Crystal record: TaSF2 (P4/mmm)

The formula and the starting structure were drawn at random, so another structure may well be more stable.

How was it computed?
The geometry is from PBEsol (VASP, 520 eV cutoff) under symmetry constraints. Values from the machine-learned potential PET-MAD-S 1.6 and LDA (Quantum ESPRESSO) follow a separate relaxation.

Computing times, on virtual CPUs of a shared server
Method | k-points | One run
PBEsol (VASP) | 9×9×7 | not given
LDA (Quantum ESPRESSO) | 9×9×7 | 2.2 min on 1 CPU
r2SCAN (GPAW) | 9×9×7 | not given
PET-MAD-S 1.6 | n/a | under 1 s on 1 CPU
One run is the wall time to compute the 4-atom cell from scratch, at fixed geometry with those k-points, plus any analysis of its bands, orbitals and charges, which differs between methods.

The density of states is a broadened average over interpolated bands, and can be 20% or more from the value at the Fermi level itself. PBEsol: This metal's phonons change too much with the k-mesh or smearing to give. The formation energy's elemental references include the S8 molecule. The Fermi velocity is from interpolated bands, which at times puts it 10 to 20% too low.

What does the calculation predict?
Property | PBEsol | PET-MAD-S 1.6 | LDA
Formation energy (eV/atom) | −2.011 | −2.206 | n/a
Volume per atom (Å³) | 19.14 | 19.32 | 18.62
Bulk modulus (GPa) | 118 | 111 | n/a
Density of states at E_F (states/eV per atom) | 0.44 | n/a | 0.42
Shear modulus (GPa) | 48 | 43 | n/a
Debye temperature from elasticity (K) | 370 | 352 | n/a
Mean Fermi velocity (10⁵ m/s) | 5.2 | n/a | 5.4

It has no band gap in PBEsol, and the states at the Fermi level are mainly Ta d.

What is known of its stability?
At 0 K, PBEsol finds no imaginary vibration at the zone centre.

Where are the atoms?
data_TaSF2
_symmetry_space_group_name_H-M 'P4/mmm'
_symmetry_Int_Tables_number 123
_cell_length_a 4.05
_cell_length_b 4.05
_cell_length_c 4.666
_cell_angle_alpha 90
_cell_angle_beta 90
_cell_angle_gamma 90
loop_
_atom_site_label
_atom_site_fract_x
_atom_site_fract_y
_atom_site_fract_z
F1 0 0.5 0.5
S1 0.5 0.5 0
Ta1 0.5 0.5 0.5